Relaxed point defects in CaAl2O4 (P21/c)

Each is one defect in a periodic cell, named by the atoms that it adds and removes. Nearby atoms may have rearranged, and its site needn't be the most stable one. Unless it was free, the lattice is the bulk crystal's, which may come from another functional.

Mg in place of one Al atom (Al31Ca16MgO64, atomic moments summing to 0.9 μB), loosely relaxed in r2SCAN:
112
Lattice="7.9374 -8.6045 -0.0152 -7.9374 -8.6045 0.0152 -7.0627 0 -10.2213" pbc="T T T"
O -4.918 -13.598 -9.842
O -13.322 -8.033 -9.794
O -4.921 -4.96 -9.841
O -3.248 -9.625 -9.735
O -5.559 -8.008 -9.677
O -11.16 -9.955 -9.583
O -5.806 -10.843 -9.493
O -5.913 -2.204 -9.47
Al -9.549 -9.457 -9.095
Al -1.598 -9.368 -9.109
Al -12.756 -9.528 -9.023
Al -4.893 -9.452 -9.004
Ca -7.176 -15.367 -8.892
Al -8.962 -12.408 -8.876
Ca -7.244 -6.733 -8.866
Al -9.004 -3.79 -8.899
Al -5.73 -12.443 -8.81
Al -5.751 -3.812 -8.811
Ca -11.437 -6.573 -8.705
Ca -3.571 -6.543 -8.652
O -7.358 -13.023 -8.497
O -7.391 -4.344 -8.462
O -1.291 -10.803 -8.151
O -9.053 -10.817 -8.094
O -9.468 -7.977 -8.138
O -1.519 -7.919 -8.129
O -10 -4.922 -8.019
O -2.072 -4.891 -8.007
O -12.449 -9.156 -7.329
O -4.506 -9.161 -7.311
O -5.508 -15.107 -7.221
O -5.036 -12.261 -7.191
O -5.53 -6.497 -7.196
O -5.046 -3.667 -7.19
O 0.761 -8.752 -6.879
O -7.178 -8.776 -6.798
Ca -3.123 -2.234 -6.614
Ca 0.531 -11.091 -6.501
Ca -3.133 -10.817 -6.542
Al -8.791 -8.145 -6.509
Al -0.833 -8.111 -6.51
Al 2.346 -8.107 -6.475
Ca -7.375 -11.103 -6.41
Al -5.602 -8.097 -6.435
Al -1.783 -13.85 -6.327
Al -1.777 -5.241 -6.303
Al -4.985 -13.742 -6.24
Al -4.988 -5.141 -6.222
O -8.624 -6.527 -5.862
O -3.381 -14.277 -5.774
O -0.666 -6.506 -5.844
O -3.38 -5.672 -5.751
O -1.247 -12.349 -5.544
O -9.651 -9.261 -5.472
O -1.671 -9.264 -5.494
O -1.244 -3.735 -5.527
O -5.818 -13.428 -4.722
O 2.561 -7.977 -4.744
O -5.388 -7.921 -4.705
O -5.826 -4.877 -4.703
O 1.547 -10.732 -4.481
O -3.678 -2.934 -4.469
O -3.659 -11.546 -4.442
O -6.361 -10.673 -4.362
Al -2.047 -12.074 -3.991
Al -2.074 -3.472 -3.994
Al -5.268 -11.952 -3.901
Al -5.286 -3.375 -3.931
Al -1.45 -9.117 -3.761
Ca -7.588 -6.144 -3.81
Ca 0.393 -6.138 -3.784
Ca -3.934 -15.019 -3.672
Al 1.719 -9.152 -3.739
Al -9.415 -9.129 -3.746
Al -6.216 -9.071 -3.68
Ca -3.934 -6.363 -3.591
O -7.838 -8.467 -3.356
O 0.134 -8.461 -3.393
O -1.973 -13.566 -3.052
O -1.991 -4.958 -3.052
O -1.52 -10.719 -2.999
O -1.559 -2.116 -2.991
O -2.533 -8.066 -2.878
O 5.377 -8.088 -2.856
O -5.013 -12.22 -2.185
O 2.169 -6.295 -2.22
O -4.948 -3.8 -2.249
O 2.355 -9.489 -2.143
O -5.53 -9.245 -2.057
O -5.951 -6.42 -2.111
O 0.332 -12.773 -1.725
O 0.314 -4.194 -1.72
Ca 4.337 -10.673 -1.591
Ca -3.533 -10.633 -1.51
Al -1.288 -13.368 -1.428
Al 1.915 -13.433 -1.351
Al -1.31 -4.786 -1.426
Al 1.935 -4.788 -1.359
Ca 0.175 -10.431 -1.315
Ca 0.176 -1.874 -1.338
Al -2.224 -7.683 -1.183
Al 5.808 -7.736 -1.197
Al -5.434 -7.766 -1.108
Mg 2.38 -7.845 -1.144
O -1.162 -14.976 -0.747
O -1.152 -6.385 -0.741
O -3.826 -7.257 -0.63
O 4.198 -7.472 -0.455
O -2.135 -12.249 -0.385
O -1.662 -9.176 -0.406
O 6.395 -9.172 -0.37
O -2.162 -3.639 -0.404

Mg in place of one Al atom (Al31Ca16MgO64, charge +3), loosely relaxed in r2SCAN:
112
Lattice="7.9374 -8.6045 -0.0152 -7.9374 -8.6045 0.0152 -7.0627 0 -10.2213" pbc="T T T"
O -5.143 -13.733 -9.906
O -11.307 -9.622 -9.896
O -13.39 -8.102 -9.829
O -5.402 -8.087 -9.82
O -5.004 -5.044 -9.749
O -5.967 -10.852 -9.555
O -3.263 -10.036 -9.562
O -5.921 -2.264 -9.364
Al -9.664 -9.361 -9.181
Al -1.676 -9.454 -9.085
Al -4.872 -9.584 -9.048
Al -12.838 -9.536 -8.952
Ca -7.097 -15.342 -8.926
Al -8.988 -12.425 -8.881
Al -5.788 -12.449 -8.888
Ca -7.12 -6.783 -8.909
Ca -11.415 -6.488 -8.827
Al -8.976 -3.779 -8.838
Ca -3.512 -6.583 -8.713
Al -5.8 -3.878 -8.71
O -7.428 -4.48 -8.408
O -7.395 -12.94 -8.339
O -9.318 -10.798 -8.224
O -9.527 -7.918 -8.209
O -1.106 -10.789 -8.089
O -1.618 -7.982 -8.127
O -2.234 -13.363 -7.999
O -2.072 -4.936 -8.038
O -5.028 -12.201 -7.31
O -12.414 -9.174 -7.301
O -4.635 -9.226 -7.338
O -5.309 -15.077 -7.213
O -5.458 -6.522 -7.195
O -5.076 -3.664 -7.111
O 0.824 -8.616 -6.944
O -7.235 -8.672 -6.822
Ca -7.457 -11.009 -6.724
Ca -3.146 -10.767 -6.647
Al -8.881 -8.097 -6.563
Al -0.818 -8.101 -6.563
Ca -3.171 -2.25 -6.477
Ca 0.523 -10.985 -6.367
Al -5.613 -8.108 -6.42
Al 2.42 -8.057 -6.449
Al -1.917 -13.718 -6.322
Al -5.019 -13.614 -6.313
Al -1.751 -5.204 -6.327
Al -4.983 -5.165 -6.198
O -8.882 -6.48 -5.934
O -0.715 -6.516 -5.814
O -3.344 -5.557 -5.693
O -1.252 -3.658 -5.603
O -3.492 -13.839 -5.494
O -1.523 -9.331 -5.528
O -9.69 -9.238 -5.514
O -1.195 -12.368 -5.434
O -6.164 -13.42 -4.874
O -6.502 -12.048 -4.787
O -5.231 -7.95 -4.72
O 2.551 -7.892 -4.707
O -5.808 -4.904 -4.671
O -3.731 -11.253 -4.402
O 1.666 -10.738 -4.335
O -3.589 -2.932 -4.272
Al -2.212 -12.083 -4.013
Ca -7.893 -5.719 -4.047
Al -1.911 -3.382 -3.977
Al -5.215 -3.446 -3.851
Al -1.425 -9.154 -3.793
Al -9.385 -9.004 -3.802
Al 1.823 -9.124 -3.68
O -7.869 -8.138 -3.622
Ca 0.171 -6.305 -3.64
Ca -3.766 -6.222 -3.535
Ca -3.976 -14.889 -3.439
Mg -5.382 -11.263 -3.353
O 0.178 -8.626 -3.29
Al -6.197 -8.17 -3.32
O -2.066 -13.532 -3.018
O -1.616 -10.739 -3.013
O -2.378 -7.944 -2.963
O -1.797 -4.88 -3.045
O -1.33 -2.001 -3.049
O -2.532 -16.608 -2.878
O -5.6 -9.47 -2.225
O -5.845 -6.824 -2.151
O -4.888 -4.049 -2.205
O 2.506 -9.308 -2.057
O 1.954 -6.441 -2.096
O 0.374 -13.03 -1.984
O -4.749 -12.51 -2.046
O 0.445 -4.07 -1.685
Al -1.243 -13.481 -1.453
Ca 4.358 -10.778 -1.502
Al 1.896 -13.734 -1.444
Ca -3.323 -10.871 -1.394
Ca 0.141 -10.508 -1.385
Al -1.158 -4.74 -1.393
Al 1.962 -4.856 -1.269
Al -2.107 -7.662 -1.243
Al 5.676 -7.688 -1.182
Al 2.495 -7.813 -1.116
Ca -0.005 -1.854 -1.095
Al -5.171 -8.173 -0.94
O -1.001 -6.383 -0.816
O -1.152 -15.035 -0.694
O -3.719 -7.208 -0.709
O 4.08 -7.221 -0.657
O -1.665 -9.19 -0.453
O -1.895 -12.261 -0.395
O 6.183 -9.186 -0.404
O -2.014 -3.605 -0.368

Mg in place of one Al atom (Al31Ca16MgO64, charge +2, atomic moments summing to 0.9 μB), loosely relaxed in r2SCAN:
112
Lattice="7.9374 -8.6045 -0.0152 -7.9374 -8.6045 0.0152 -7.0627 0 -10.2213" pbc="T T T"
O -5.136 -13.735 -9.906
O -11.306 -9.622 -9.893
O -13.391 -8.104 -9.832
O -5.409 -8.091 -9.826
O -5.015 -5.057 -9.744
O -5.957 -10.858 -9.564
O -3.263 -10.037 -9.571
O -5.918 -2.265 -9.368
Al -9.66 -9.363 -9.179
Al -4.869 -9.584 -9.055
Al -1.679 -9.456 -9.086
Al -12.838 -9.538 -8.951
Ca -7.11 -15.346 -8.917
Al -5.781 -12.45 -8.887
Al -8.983 -12.431 -8.877
Ca -7.116 -6.766 -8.92
Ca -11.414 -6.493 -8.814
Al -8.981 -3.777 -8.842
Ca -3.516 -6.584 -8.695
Al -5.805 -3.881 -8.714
O -7.435 -4.475 -8.412
O -7.387 -12.945 -8.343
O -9.313 -10.801 -8.226
O -9.523 -7.926 -8.2
O -1.115 -10.792 -8.089
O -1.617 -7.988 -8.122
O -2.231 -13.371 -8.003
O -2.068 -4.939 -8.038
O -5.021 -12.206 -7.309
O -12.414 -9.173 -7.301
O -4.631 -9.215 -7.348
O -5.316 -15.076 -7.22
O -5.495 -6.525 -7.195
O -5.083 -3.668 -7.114
O 0.822 -8.624 -6.952
O -7.237 -8.703 -6.814
Ca -7.466 -11.035 -6.697
Ca -3.146 -10.753 -6.643
Al -8.872 -8.1 -6.552
Al -0.815 -8.095 -6.555
Al 2.411 -8.055 -6.455
Ca -3.17 -2.257 -6.47
Ca 0.514 -10.982 -6.373
Al -5.622 -8.114 -6.42
Al -1.916 -13.731 -6.322
Al -5.006 -13.62 -6.307
Al -1.769 -5.215 -6.318
Al -4.985 -5.173 -6.202
O -8.854 -6.475 -5.942
O -0.706 -6.512 -5.818
O -3.36 -5.59 -5.715
O -1.268 -3.658 -5.609
O -3.481 -13.849 -5.497
O -1.516 -9.336 -5.527
O -9.698 -9.234 -5.509
O -1.203 -12.367 -5.438
O -6.156 -13.416 -4.882
O -6.452 -12.031 -4.771
O -5.233 -7.961 -4.722
O 2.547 -7.893 -4.714
O -5.809 -4.9 -4.672
O -3.724 -11.22 -4.407
O 1.66 -10.736 -4.333
O -3.593 -2.909 -4.261
Al -2.216 -12.074 -4.013
Ca -7.888 -5.723 -4.049
Al -1.916 -3.379 -3.984
Al -5.214 -3.442 -3.853
Al -1.418 -9.16 -3.791
Al -9.394 -8.994 -3.795
Al 1.817 -9.118 -3.68
Ca 0.187 -6.295 -3.658
O -7.876 -8.131 -3.605
Ca -3.761 -6.237 -3.571
Ca -3.987 -14.876 -3.439
Mg -5.349 -11.25 -3.337
O 0.177 -8.615 -3.29
Al -6.204 -8.169 -3.324
O -1.323 -2.001 -3.054
O -2.062 -13.529 -3.022
O -1.598 -10.746 -3.006
O -2.386 -7.959 -2.96
O -1.802 -4.878 -3.049
O 5.373 -8.02 -2.887
O -5.605 -9.461 -2.22
O -5.837 -6.82 -2.156
O -4.894 -4.036 -2.202
O 2.498 -9.3 -2.056
O 1.953 -6.431 -2.097
O 0.377 -13.038 -1.982
O -4.741 -12.487 -2.021
O 0.44 -4.074 -1.677
Al -1.241 -13.487 -1.456
Ca 4.365 -10.757 -1.522
Al 1.903 -13.734 -1.445
Ca -3.314 -10.879 -1.388
Ca 0.154 -10.501 -1.394
Al -1.165 -4.735 -1.397
Al 1.971 -4.843 -1.267
Al -2.109 -7.663 -1.244
Al 5.663 -7.69 -1.184
Al 2.494 -7.799 -1.117
Ca -0.006 -1.859 -1.102
Al -5.167 -8.167 -0.94
O -1.01 -6.379 -0.82
O -1.156 -15.041 -0.696
O -3.715 -7.207 -0.697
O 4.077 -7.218 -0.637
O -1.66 -9.188 -0.45
O -1.883 -12.267 -0.391
O 6.186 -9.187 -0.403
O -2.03 -3.606 -0.372

Fe in place of one Al atom (Al31Ca16FeO64, charge -1, atomic moments summing to 3.8 μB), relaxed in r2SCAN:
112
Lattice="7.9374 -8.6045 -0.0152 -7.9374 -8.6045 0.0152 -7.0627 0 -10.2213" pbc="T T T"
O -4.922 -13.578 -9.85
O -5.015 -4.985 -9.867
O -13.321 -8.046 -9.791
O -11.167 -9.979 -9.574
O -3.247 -9.936 -9.583
O -5.394 -8.038 -9.634
O -5.936 -2.21 -9.472
O -5.923 -10.832 -9.448
Al -9.562 -9.446 -9.087
Al -1.641 -9.426 -9.108
Al -12.766 -9.542 -9.021
Al -4.841 -9.543 -8.969
Ca -7.182 -15.394 -8.897
Al -8.96 -12.405 -8.874
Ca -7.106 -6.742 -8.945
Al -8.979 -3.784 -8.873
Al -5.761 -12.445 -8.812
Ca -3.533 -6.521 -8.795
Al -5.776 -3.821 -8.816
Ca -11.439 -6.539 -8.701
O -7.376 -13.063 -8.491
O -7.391 -4.4 -8.446
O -1.554 -7.947 -8.156
O -9.044 -10.809 -8.1
O -1.142 -10.793 -8.117
O -9.517 -7.971 -8.125
O -2.1 -13.465 -8.001
O -2.106 -4.847 -8
O -4.541 -0.586 -7.337
O -5.491 -15.129 -7.219
O -5.048 -12.288 -7.201
O -4.553 -9.247 -7.249
O -5.49 -6.513 -7.202
O -5.053 -3.672 -7.205
O 0.747 -8.741 -6.858
O -7.191 -8.744 -6.807
Ca -3.113 -10.865 -6.602
Ca -3.115 -2.242 -6.626
Ca 0.558 -11.097 -6.484
Al -8.8 -8.124 -6.513
Al -0.867 -8.123 -6.532
Al 2.342 -8.12 -6.457
Ca -7.359 -11.073 -6.415
Al -5.597 -8.107 -6.433
Al -1.796 -13.838 -6.301
Al -1.794 -5.226 -6.309
Al -4.99 -13.757 -6.233
Al -4.984 -5.145 -6.231
O -0.694 -6.508 -5.889
O -8.644 -6.517 -5.842
O -3.389 -14.269 -5.733
O -3.381 -5.636 -5.713
O -1.238 -12.34 -5.528
O -9.637 -9.267 -5.48
O -1.725 -9.254 -5.507
O -1.235 -3.733 -5.518
O -5.855 -13.424 -4.743
O 2.578 -7.991 -4.73
O -5.391 -7.919 -4.699
O -5.84 -4.868 -4.716
O -3.664 -11.56 -4.461
O 1.544 -10.726 -4.461
O -3.687 -2.931 -4.5
O -6.355 -10.675 -4.359
Al -2.05 -12.064 -3.985
Al -2.091 -3.462 -3.996
Al -5.273 -11.968 -3.915
Al -5.285 -3.371 -3.934
Al -1.488 -9.102 -3.778
Ca -7.613 -6.152 -3.783
Ca 0.337 -6.124 -3.816
Al -9.416 -9.118 -3.749
Al -6.208 -9.077 -3.673
Al 1.691 -9.135 -3.731
Ca -3.947 -14.994 -3.567
Ca -3.952 -6.344 -3.588
O 0.1 -8.449 -3.452
O -7.828 -8.481 -3.359
O -1.943 -13.548 -3.042
O -1.559 -10.693 -2.994
O -2.01 -4.944 -3.045
O -1.583 -2.107 -2.994
O 5.404 -8.058 -2.877
O -2.546 -8.038 -2.873
O 2.043 -6.317 -2.302
O -4.917 -3.804 -2.259
O -4.991 -12.287 -2.207
O 2.281 -9.53 -2.122
O -5.511 -9.247 -2.052
O -5.938 -6.412 -2.109
O 0.304 -4.165 -1.756
O 0.355 -12.731 -1.738
Ca -3.547 -10.676 -1.497
Ca 4.318 -10.628 -1.526
Al -1.248 -13.382 -1.418
Al 1.924 -13.416 -1.361
Al -1.308 -4.768 -1.429
Al 1.902 -4.829 -1.393
Ca 0.153 -10.408 -1.3
Ca 0.081 -1.855 -1.31
Fe 2.582 -7.847 -1.162
Al -2.236 -7.667 -1.179
Al 5.751 -7.616 -1.198
Al -5.438 -7.764 -1.105
O -0.987 -15 -0.802
O -1.16 -6.369 -0.743
O -3.834 -7.25 -0.611
O 4.249 -6.967 -0.634
O -2.106 -12.257 -0.384
O -1.671 -9.152 -0.393
O 6.262 -9.131 -0.407
O -2.109 -3.61 -0.383

Fe in place of one Al atom (Al31Ca16FeO64, charge +1, atomic moments summing to 3.8 μB), loosely relaxed in r2SCAN:
112
Lattice="7.9374 -8.6045 -0.0152 -7.9374 -8.6045 0.0152 -7.0627 0 -10.2213" pbc="T T T"
O -4.964 -13.594 -9.838
O -13.335 -8.063 -9.832
O -5.395 -8.057 -9.825
O -4.933 -4.966 -9.842
O -3.243 -9.967 -9.607
O -11.183 -9.945 -9.616
O -5.938 -10.825 -9.467
O -5.935 -2.223 -9.466
Al -1.642 -9.453 -9.104
Al -9.582 -9.428 -9.107
Al -12.776 -9.542 -9.022
Al -4.838 -9.545 -9.036
Ca -7.164 -15.371 -8.905
Al -8.984 -12.399 -8.88
Ca -7.182 -6.787 -8.904
Al -8.979 -3.808 -8.86
Al -5.772 -12.432 -8.806
Ca -11.441 -6.543 -8.751
Al -5.778 -3.831 -8.799
Ca -3.495 -6.543 -8.738
O -7.391 -13.023 -8.463
O -7.392 -4.455 -8.485
O -1.565 -7.966 -8.16
O -9.494 -7.944 -8.155
O -9.093 -10.798 -8.118
O -1.141 -10.814 -8.106
O -2.132 -13.465 -7.983
O -2.098 -4.876 -8.016
O -12.462 -9.162 -7.332
O -4.542 -9.181 -7.34
O -5.464 -15.102 -7.216
O -5.097 -12.241 -7.168
O -5.487 -6.497 -7.245
O -5.083 -3.652 -7.181
O 0.763 -8.72 -6.864
O -7.192 -8.698 -6.837
Ca -3.115 -10.82 -6.631
Ca -3.136 -2.235 -6.601
Ca -7.408 -11.064 -6.523
Al -8.818 -8.108 -6.521
Al -5.587 -8.085 -6.466
Al -0.859 -8.121 -6.542
Al 2.356 -8.098 -6.464
Ca 0.547 -11.052 -6.431
Al -1.849 -13.806 -6.277
Al -1.793 -5.225 -6.315
Al -5.037 -13.724 -6.227
Al -4.995 -5.139 -6.236
O -0.709 -6.517 -5.866
O -8.719 -6.504 -5.822
O -3.388 -5.634 -5.735
O -3.446 -14.096 -5.613
O -1.305 -12.292 -5.517
O -9.633 -9.271 -5.496
O -1.673 -9.282 -5.508
O -1.231 -3.725 -5.543
O -5.976 -13.443 -4.709
O -5.33 -7.93 -4.739
O 2.586 -7.943 -4.734
O -5.846 -4.872 -4.711
O -6.316 -10.661 -4.482
O -3.669 -2.951 -4.459
O 1.582 -10.702 -4.38
O -3.687 -11.369 -4.331
Al -2.053 -3.46 -4.004
Al -2.046 -12.061 -3.948
Fe -5.293 -11.972 -3.872
Al -5.272 -3.389 -3.917
Al -9.395 -9.125 -3.768
Al -1.454 -9.113 -3.778
Ca -7.624 -6.152 -3.787
Ca 0.218 -6.192 -3.763
Al -6.156 -9.051 -3.703
Al 1.752 -9.097 -3.709
Ca -3.926 -6.34 -3.602
Ca -3.933 -15.005 -3.544
O -7.786 -8.516 -3.408
O 0.136 -8.498 -3.382
O -1.987 -13.549 -3.03
O -1.55 -10.696 -2.975
O -1.935 -4.941 -3.048
O -1.544 -2.107 -2.996
O -2.477 -16.63 -2.888
O -2.496 -8.011 -2.908
O -4.816 -12.567 -2.249
O -4.957 -3.79 -2.225
O -5.486 -9.307 -2.088
O 2.444 -9.285 -2.084
O 1.949 -6.462 -2.135
O -5.947 -6.446 -2.119
O 0.373 -4.131 -1.756
O 0.326 -12.785 -1.745
Ca -3.504 -10.662 -1.489
Ca 4.373 -10.706 -1.519
Al 1.903 -13.451 -1.355
Al -1.283 -13.393 -1.406
Al -1.255 -4.756 -1.42
Ca 0.138 -10.44 -1.318
Al 1.889 -4.896 -1.34
Ca 0.063 -1.808 -1.258
Al -2.207 -7.66 -1.205
Al 5.71 -7.673 -1.196
Al -5.415 -7.803 -1.13
Al 2.499 -7.805 -1.133
O -1.102 -6.376 -0.773
O -1.135 -14.995 -0.731
O -3.816 -7.251 -0.656
O 4.098 -7.229 -0.688
O -2.121 -12.24 -0.391
O -1.67 -9.158 -0.414
O 6.25 -9.163 -0.408
O -2.089 -3.626 -0.378

Fe in place of one Al atom (Al31Ca16FeO64, charge +3, atomic moments summing to 3.7 μB), loosely relaxed in r2SCAN:
112
Lattice="7.9374 -8.6045 -0.0152 -7.9374 -8.6045 0.0152 -7.0627 0 -10.2213" pbc="T T T"
O -3.341 -9.461 -10.005
O -5.356 -7.911 -9.902
O -4.91 -13.569 -9.807
O -13.435 -8.001 -9.828
O -5.016 -5.004 -9.751
O -11.165 -9.667 -9.732
O -5.838 -10.808 -9.515
O -5.781 -2.222 -9.546
Al -1.72 -9.332 -9.167
Al -4.862 -9.472 -9.086
Al -9.506 -9.393 -9.085
Al -12.821 -9.443 -9.039
Ca -7.24 -15.293 -8.868
Al -8.984 -12.386 -8.919
Al -9.04 -3.723 -8.914
Al -5.732 -12.405 -8.788
Al -5.745 -3.767 -8.753
Ca -7.512 -6.486 -8.679
Ca -11.491 -6.578 -8.597
Ca -3.569 -6.499 -8.558
O -7.373 -12.923 -8.465
O -7.416 -4.14 -8.364
O -1.555 -10.781 -8.209
O -1.578 -7.92 -8.153
O -9.24 -10.818 -8.122
O -9.46 -7.946 -8.103
O -9.88 -5.027 -8.103
O -2.041 -4.922 -8.077
O -12.448 -9.093 -7.37
O -4.506 -9.048 -7.443
O -5.571 -15.09 -7.217
O -5.647 -6.47 -7.203
O -5.066 -12.23 -7.149
O -5.042 -3.621 -7.141
O 0.73 -8.781 -6.864
O -7.203 -8.827 -6.807
Ca -3.228 -10.747 -6.459
Al -8.792 -8.143 -6.47
Al -5.649 -8.091 -6.475
Al -0.873 -8.12 -6.537
Al 2.305 -8.092 -6.483
Ca -3.173 -2.178 -6.52
Al -1.77 -13.847 -6.37
Ca -7.432 -11.136 -6.423
Ca 0.468 -11.08 -6.413
Al -1.796 -5.245 -6.368
Al -5.009 -13.743 -6.235
Al -5.031 -5.126 -6.227
O -3.381 -14.299 -5.867
O -8.577 -6.498 -5.887
O -0.692 -6.509 -5.883
O -3.414 -5.727 -5.886
O -1.325 -12.323 -5.584
O -1.285 -3.758 -5.554
O -1.71 -9.247 -5.488
O -9.685 -9.233 -5.444
O 2.558 -7.958 -4.751
O -5.776 -13.541 -4.657
O -5.383 -8.016 -4.747
O -5.782 -4.869 -4.661
O -3.706 -11.549 -4.351
O -3.671 -2.912 -4.382
O -6.425 -10.771 -4.324
O 1.54 -10.697 -4.348
Al -2.074 -12.099 -4.003
Al -2.061 -3.501 -4.004
Ca 0.294 -6.104 -3.851
Al -5.283 -3.363 -3.869
Al -5.311 -12.034 -3.847
Al -1.475 -9.125 -3.76
Ca -7.552 -6.123 -3.782
Ca -3.858 -15.029 -3.732
Al -9.412 -9.146 -3.727
Al -6.257 -9.135 -3.713
Al 1.662 -9.064 -3.75
Ca -3.908 -6.46 -3.733
O -7.849 -8.436 -3.372
O 0.087 -8.413 -3.387
O -1.97 -13.607 -3.088
O -2.018 -5 -3.07
O -1.525 -10.739 -3.025
O -1.484 -2.159 -3.014
O 5.312 -8.173 -2.81
O -2.579 -8.12 -2.827
O -4.983 -12.435 -2.152
O 2.943 -12.261 -2.171
O -5.589 -9.314 -2.076
O 2.371 -9.277 -2.088
O -5.726 -6.405 -2.087
O 2.205 -6.604 -1.994
O 0.358 -12.877 -1.808
O 0.354 -4.443 -1.835
Ca -3.56 -10.694 -1.612
Ca 4.495 -10.719 -1.647
Al -1.278 -13.402 -1.465
Al -1.316 -4.84 -1.451
Al 1.96 -13.426 -1.324
Ca 0.093 -10.575 -1.337
Al 1.941 -4.918 -1.259
Ca 0.145 -1.954 -1.32
Al -2.183 -7.774 -1.159
Al 5.833 -7.693 -1.205
Al -5.503 -7.843 -1.125
Fe 2.825 -7.936 -1.025
O -1.075 -14.99 -0.771
O -1.319 -6.375 -0.634
O -3.843 -7.597 -0.462
O 4.255 -7.023 -0.54
O -2.061 -12.209 -0.443
O -1.557 -9.208 -0.367
O 6.324 -9.171 -0.394
O -2.016 -3.582 -0.445

Fe in place of one Al atom (Al31Ca16FeO64, charge -3, atomic moments summing to 3.7 μB), loosely relaxed in r2SCAN:
112
Lattice="7.9374 -8.6045 -0.0152 -7.9374 -8.6045 0.0152 -7.0627 0 -10.2213" pbc="T T T"
O -5.435 -8.123 -9.937
O -4.886 -13.55 -9.829
O -13.316 -8.086 -9.847
O -11.19 -10.036 -9.663
O -3.221 -9.933 -9.7
O -5.073 -5.143 -9.747
O -5.903 -2.289 -9.549
O -5.892 -10.812 -9.413
Al -12.77 -9.597 -9.077
Al -9.616 -9.517 -9.103
Al -4.788 -9.517 -9.058
Al -1.622 -9.479 -9.128
Ca -7.181 -15.435 -8.884
Al -8.978 -12.448 -8.852
Ca -7.079 -6.791 -8.874
Al -5.757 -12.436 -8.801
Ca -11.448 -6.533 -8.751
Al -5.804 -3.864 -8.789
Al -9.034 -3.826 -8.807
Ca -3.556 -6.681 -8.652
O -7.37 -13.079 -8.481
O -7.425 -4.417 -8.407
O -1.49 -7.978 -8.194
O -9.097 -10.86 -8.078
O -1.137 -10.814 -8.118
O -9.744 -8.056 -8.126
O -2.108 -4.94 -8.006
O -2.12 -13.542 -7.942
O -4.357 -8.861 -7.503
O -4.578 -0.644 -7.382
O -5.418 -15.138 -7.251
O -5.044 -12.287 -7.208
O -7.264 -8.505 -7.15
O -5.501 -6.523 -7.187
O -5.052 -3.683 -7.191
O 0.766 -8.72 -6.831
Al -8.871 -8.125 -6.595
Ca -3.124 -2.241 -6.607
Al -0.868 -8.146 -6.54
Al 2.386 -8.12 -6.479
Ca 0.484 -11.098 -6.43
Al -5.657 -8.231 -6.392
Ca -7.317 -11.222 -6.319
Al -1.843 -5.255 -6.296
Al -1.894 -13.801 -6.216
Al -5.086 -13.734 -6.199
Ca -3.557 -10.648 -6.214
Al -5.023 -5.169 -6.216
O -0.763 -6.542 -5.871
O -8.813 -6.558 -5.81
O -3.418 -5.638 -5.67
O -3.491 -14.065 -5.557
O -1.261 -12.32 -5.485
O -5.677 -9.908 -5.542
O -9.575 -9.315 -5.501
O -1.701 -9.258 -5.48
O -1.304 -3.761 -5.523
O -6.205 -13.411 -4.918
O 2.679 -7.946 -4.768
O -5.563 -7.652 -4.655
O -5.898 -4.789 -4.733
O -3.694 -2.933 -4.477
O 1.588 -10.645 -4.432
O -3.593 -11.354 -4.069
Al -2.097 -3.468 -3.981
Al -1.987 -12.012 -3.909
Al -6.073 -9.311 -3.854
Ca -7.443 -6.386 -3.924
Al -5.3 -3.341 -3.937
Al -9.378 -9.119 -3.767
Al -1.392 -9.1 -3.759
Al 1.782 -9.045 -3.753
Ca 0.256 -6.071 -3.804
Fe -5.573 -11.849 -3.712
Ca -3.971 -6.399 -3.556
O 0.183 -8.398 -3.472
Ca -3.932 -14.719 -3.405
O -7.734 -8.663 -3.396
O -1.873 -13.514 -2.995
O -1.323 -10.674 -2.963
O -1.994 -4.93 -2.996
O -1.635 -2.099 -2.982
O -2.429 -16.555 -2.919
O -2.446 -8.016 -2.881
O -5.349 -9.173 -2.157
O -4.975 -3.741 -2.248
O 2.473 -9.298 -2.138
O 1.91 -6.496 -2.136
O -5.986 -6.361 -2.069
O -4.764 -12.713 -2.036
Ca -3.605 -10.806 -1.638
O 0.309 -4.232 -1.61
Ca 0.288 -1.869 -1.55
O 0.349 -12.662 -1.542
Ca 4.41 -10.718 -1.522
Al -1.235 -13.373 -1.367
Al -1.32 -4.808 -1.35
Al 1.912 -13.382 -1.327
Al 1.885 -4.939 -1.27
Ca 0.164 -10.363 -1.226
Al -5.426 -7.758 -1.158
Al 2.526 -7.822 -1.183
Al -2.231 -7.691 -1.163
Al 5.74 -7.677 -1.21
O -1.122 -14.992 -0.697
O -3.831 -7.192 -0.676
O 4.112 -7.246 -0.696
O -1.149 -6.415 -0.694
O -1.663 -9.157 -0.357
O 6.284 -9.176 -0.438
O -2.117 -12.255 -0.349
O -2.233 -3.735 -0.32
